Relaxed point defects in Y4Se3As2 (P-3m1)

Each is one defect in a periodic cell, named by the atoms that it adds and removes. Nearby atoms may have rearranged, and its site needn't be the most stable one. Unless it was free, the lattice is the bulk crystal's, which may come from another functional.

Y in place of one As atom (As13Se21Y29, charge -1, atomic moments summing to 0.6 μB), relaxed in r2SCAN+rVV10:
63
Lattice="8.2687 7.1609 0 -2.0672 10.7414 0 0 0 16.2497" pbc="T T T"
Se 2.101 3.546 0.016
Se 4.148 14.314 0.005
Se 6.205 17.869 0.01
Y 0.004 2.388 1.786
Y 2.076 5.972 1.764
Y 6.208 5.965 1.798
Y 0.001 9.542 1.767
Y 4.116 9.561 1.781
Y 2.065 13.127 1.791
Y 6.203 13.138 1.799
As 0.002 4.772 3.294
As 4.136 4.772 3.299
As 2.069 8.345 3.302
As 6.199 8.351 3.288
As 0.006 11.922 3.292
As 4.139 11.926 3.302
As 6.214 15.507 3.307
Y 2.051 3.588 5.144
Y 0.005 7.154 5.171
Y 4.13 7.156 5.165
Y -2.051 10.74 5.157
Y 2.065 10.724 5.165
Y 6.205 10.715 5.151
Y 4.133 14.316 5.158
Se 6.218 5.967 6.534
Se 2.044 13.13 6.52
Se 6.2 13.09 6.546
Se 0.005 2.378 6.557
Se 2.068 5.958 6.565
Se 0.002 9.54 6.571
Se 4.142 9.54 6.571
Se 3.499 12.226 9.52
Se 4.552 5.104 9.584
Se 6.274 15.04 9.577
Se 2.098 8.378 9.773
Se 0.048 4.577 9.864
Se 6.368 8.496 9.877
Se -0.282 12.068 10.069
Y 5.586 11.145 10.616
Y 2.614 3.896 10.877
Y 6.181 17.288 10.944
Y 0.109 7.055 11.208
Y 1.923 10.706 11.25
Y 4.198 7.297 11.258
Y 4.142 14.346 11.292
Y -0.198 2.504 11.706
As 2.148 5.927 12.915
As -0.041 9.473 12.941
As 4.237 9.653 12.881
As 6.245 13.01 12.883
As 6.252 5.987 12.96
As 2.032 13.144 12.958
Y 4.163 4.788 14.504
Y 2.098 8.34 14.458
Y -0.069 11.939 14.452
Y 4.13 11.939 14.478
Y 6.228 15.43 14.483
Y 0.075 4.757 14.553
Y 6.222 8.336 14.574
Se 0.024 7.133 16.221
Se 4.163 7.163 16.242
Se 6.212 10.747 16.239
Se 2.037 10.754 16.205

As in place of one Se atom (As33Se47Y64, charge -1), relaxed in r2SCAN+rVV10:
144
Lattice="0 0 16.2497 16.5375 0 0 8.2687 14.3219 0" pbc="T T T"
As 0.001 0 0
Se 4.157 -0.001 0
Se 8.269 0 0
Se 12.382 0 0
Se 2.08 3.601 0
Se 6.204 3.582 0.002
Se 10.334 3.582 0.001
Se 14.459 3.601 0
Se 4.135 7.161 0
Se 8.269 7.158 0.002
Se 12.404 7.161 0
Se 16.538 7.164 -0.001
Se 6.19 10.72 0
Se 10.349 10.72 0
Se 14.473 10.74 -0.001
Se 18.603 10.74 -0.002
Y 16.537 2.332 1.788
Y 4.129 2.386 1.838
Y 8.268 2.388 1.835
Y 12.407 2.387 1.838
Y 6.2 5.97 1.835
Y 10.337 5.969 1.835
Y 14.476 5.962 1.838
Y 18.598 5.962 1.838
Y 16.537 9.549 1.835
Y 8.269 9.555 1.837
Y 12.4 9.558 1.838
Y 20.674 9.558 1.838
Y 14.461 13.129 1.837
Y 18.613 13.128 1.837
Y 10.287 13.159 1.788
Y 22.787 13.158 1.788
As 2.076 1.198 3.319
As 6.203 1.195 3.308
As 10.333 1.195 3.308
As 14.461 1.198 3.319
As 4.136 4.774 3.308
As 8.268 4.774 3.31
As 12.4 4.775 3.308
As 16.537 4.76 3.296
As 6.202 8.351 3.308
As 10.335 8.351 3.308
As 14.471 8.355 3.305
As 18.603 8.355 3.305
As 8.268 11.925 3.319
As 12.391 11.941 3.296
As 16.537 11.932 3.305
As 20.683 11.941 3.296
Y 4.129 -0.001 5.199
Y 8.268 -0.001 5.205
Y 12.407 -0.001 5.198
Y 16.536 0.001 5.2
Y 6.198 3.58 5.208
Y 10.338 3.58 5.208
Y 14.473 3.578 5.199
Y 18.6 3.578 5.199
Y 8.267 7.166 5.209
Y 12.403 7.163 5.205
Y 16.537 7.152 5.197
Y 20.67 7.163 5.205
Y 10.334 10.748 5.198
Y 14.461 10.748 5.197
Y 18.612 10.748 5.197
Y 22.739 10.748 5.198
Se 16.537 9.548 6.542
Se 4.133 2.387 6.563
Se 8.268 2.386 6.563
Se 12.403 2.387 6.563
Se 16.537 2.387 6.562
Se 6.2 5.968 6.563
Se 10.336 5.969 6.563
Se 14.469 5.968 6.56
Se 18.605 5.967 6.561
Se 8.268 9.55 6.563
Se 12.402 9.548 6.56
Se 20.672 9.547 6.56
Se 10.335 13.129 6.562
Se 14.47 13.13 6.561
Se 18.604 13.13 6.56
Se 22.739 13.129 6.562
Se 2.068 1.193 9.688
Se 6.203 1.192 9.689
Se 10.337 1.192 9.689
Se 14.472 1.192 9.687
Se 4.135 4.774 9.689
Se 8.27 4.773 9.708
Se 12.406 4.773 9.689
Se 16.539 4.772 9.686
Se 6.202 8.354 9.689
Se 10.339 8.354 9.689
Se 14.471 8.353 9.687
Se 18.607 8.353 9.686
Se 8.27 11.934 9.687
Se 12.404 11.935 9.686
Se 16.539 11.936 9.687
Se 20.674 11.935 9.686
Y 8.27 0 11.045
Y 4.138 7.159 11.045
Y 12.404 7.158 11.045
Y 16.54 7.155 11.041
Y 14.469 10.741 11.041
Y 18.61 10.742 11.041
Y 8.271 14.32 11.05
Y 4.131 0 11.051
Y 12.41 0 11.051
Y 2.068 3.573 11.052
Y 6.195 3.574 11.053
Y 10.346 3.574 11.053
Y 14.473 3.573 11.052
Y 8.271 7.169 11.052
Y 6.207 10.744 11.051
Y 10.334 10.743 11.051
As 8.271 2.389 12.944
As 16.539 2.397 12.931
As 6.205 5.967 12.944
As 10.336 5.966 12.945
As 14.472 5.97 12.942
As 18.606 5.97 12.942
As 12.408 9.547 12.941
As 16.539 9.548 12.939
As 20.671 9.547 12.942
As 10.346 13.123 12.93
As 14.474 13.127 12.942
As 18.604 13.127 12.942
As 22.732 13.123 12.93
As 4.124 2.38 12.954
As 12.416 2.38 12.953
As 8.27 9.561 12.954
Y 6.194 1.193 14.413
Y 10.346 1.193 14.413
Y 4.133 4.763 14.412
Y 8.27 4.772 14.414
Y 12.407 4.763 14.411
Y 16.538 4.767 14.412
Y 6.209 8.359 14.412
Y 10.331 8.359 14.411
Y 14.471 8.352 14.414
Y 18.607 8.352 14.414
Y 12.4 11.935 14.412
Y 16.539 11.933 14.414
Y 20.678 11.935 14.412
Y 2.02 1.163 14.462
Y 14.52 1.163 14.462
Y 8.27 11.99 14.462
